Relaxed crystal structures

Sc4Se3S (Pm-3m), relaxed in r2SCAN+rVV10:
{"group": "Pm-3m", "cell": {"a": 5.386}, "sites": [["Sc", "1b", 0.5, 0.5, 0.5], ["Sc", "3d", 0.5, 0, 0], ["S", "1a", 0, 0, 0], ["Se", "3c", 0, 0.5, 0.5]]}

Sn4AsSe3 (Pm-3m), relaxed in r2SCAN+rVV10:
{"group": "Pm-3m", "cell": {"a": 5.91}, "sites": [["Sn", "1b", 0.5, 0.5, 0.5], ["Sn", "3d", 0.5, 0, 0], ["As", "1a", 0, 0, 0], ["Se", "3c", 0, 0.5, 0.5]]}

Sn4AsSe3 (R-3m), relaxed in r2SCAN+rVV10:
{"group": "R-3m", "cell": {"a": 4.163, "c": 41.394}, "sites": [["As", "3a", 0, 0, 0], ["Sn", "6c", 0, 0, 0.1239], ["Sn", "6c", 0, 0, 0.3714], ["Se", "6c", 0, 0, 0.25], ["Se", "3b", 0, 0, 0.5]]}

Sn4AsSe3 (R-3m), relaxed in PBEsol:
{"group": "R-3m", "cell": {"a": 4.134, "c": 41.268}, "sites": [["As", "3a", 0, 0, 0], ["Sn", "6c", 0, 0, 0.1239], ["Sn", "6c", 0, 0, 0.3716], ["Se", "6c", 0, 0, 0.2503], ["Se", "3b", 0, 0, 0.5]]}

Pb4AsSe3 (Pm-3m), relaxed in r2SCAN+rVV10:
{"group": "Pm-3m", "cell": {"a": 6.085}, "sites": [["Pb", "1b", 0.5, 0.5, 0.5], ["Pb", "3d", 0.5, 0, 0], ["As", "1a", 0, 0, 0], ["Se", "3c", 0, 0.5, 0.5]]}

Y4Se3S (Pm-3m), relaxed in r2SCAN+rVV10:
{"group": "Pm-3m", "cell": {"a": 5.688}, "sites": [["Y", "1b", 0.5, 0.5, 0.5], ["Y", "3d", 0.5, 0, 0], ["S", "1a", 0, 0, 0], ["Se", "3c", 0, 0.5, 0.5]]}

Y4Se3S (Pm-3m), no spin, relaxed in r2SCAN+rVV10:
{"group": "Pm-3m", "cell": {"a": 5.688}, "sites": [["Y", "1a", 0, 0, 0], ["Y", "3c", 0, 0.5, 0.5], ["Se", "3d", 0.5, 0, 0], ["S", "1b", 0.5, 0.5, 0.5]]}

Ti4Se3S (P-6m2), relaxed in r2SCAN:
{"group": "P-6m2", "cell": {"a": 3.505, "c": 13.054}, "sites": [["Ti", "2g", 0, 0, 0.1159], ["Ti", "2g", 0, 0, 0.3721], ["S", "1c", "1/3", "2/3", 0], ["Se", "2i", "2/3", "1/3", 0.2452], ["Se", "1d", "1/3", "2/3", 0.5]]}

Y4Se3S (I4/mmm), relaxed in r2SCAN+rVV10:
{"group": "I4/mmm", "cell": {"a": 5.686, "c": 11.382}, "sites": [["S", "2a", 0, 0, 0], ["Se", "2b", 0, 0, 0.5], ["Se", "4d", 0, 0.5, 0.25], ["Y", "4c", 0, 0.5, 0], ["Y", "4e", 0, 0, 0.2404]]}

Y4TeSe3 (I4/mmm), relaxed in r2SCAN+rVV10:
{"group": "I4/mmm", "cell": {"a": 5.861, "c": 11.689}, "sites": [["Te", "2a", 0, 0, 0], ["Se", "2b", 0, 0, 0.5], ["Se", "4d", 0, 0.5, 0.25], ["Y", "4c", 0, 0.5, 0], ["Y", "4e", 0, 0, 0.2593]]}

Y4Se3S (P4/mmm), relaxed in r2SCAN+rVV10:
{"group": "P4/mmm", "cell": {"a": 4.022, "c": 11.38}, "sites": [["S", "1a", 0, 0, 0], ["Y", "1c", 0.5, 0.5, 0], ["Y", "2g", 0, 0, 0.2407], ["Se", "2h", 0.5, 0.5, 0.2498], ["Se", "1b", 0, 0, 0.5], ["Y", "1d", 0.5, 0.5, 0.5]]}

Y4Se3S (Cmmm), relaxed in r2SCAN+rVV10:
{"group": "Cmmm", "cell": {"a": 8.059, "b": 11.386, "c": 4.022}, "sites": [["Y", "4g", 0.2281, 0, 0], ["Y", "4j", 0, 0.2375, 0.5], ["Se", "2c", 0.5, 0, 0.5], ["Se", "4e", 0.25, 0.25, 0], ["S", "2d", 0, 0, 0.5]]}

Y4Se3S (R-3m), relaxed in r2SCAN+rVV10:
{"group": "R-3m", "cell": {"a": 4.012, "c": 39.633}, "sites": [["S", "3a", 0, 0, 0], ["Y", "6c", 0, 0, 0.1258], ["Y", "6c", 0, 0, 0.37], ["Se", "6c", 0, 0, 0.2516], ["Se", "3b", 0, 0, 0.5]]}
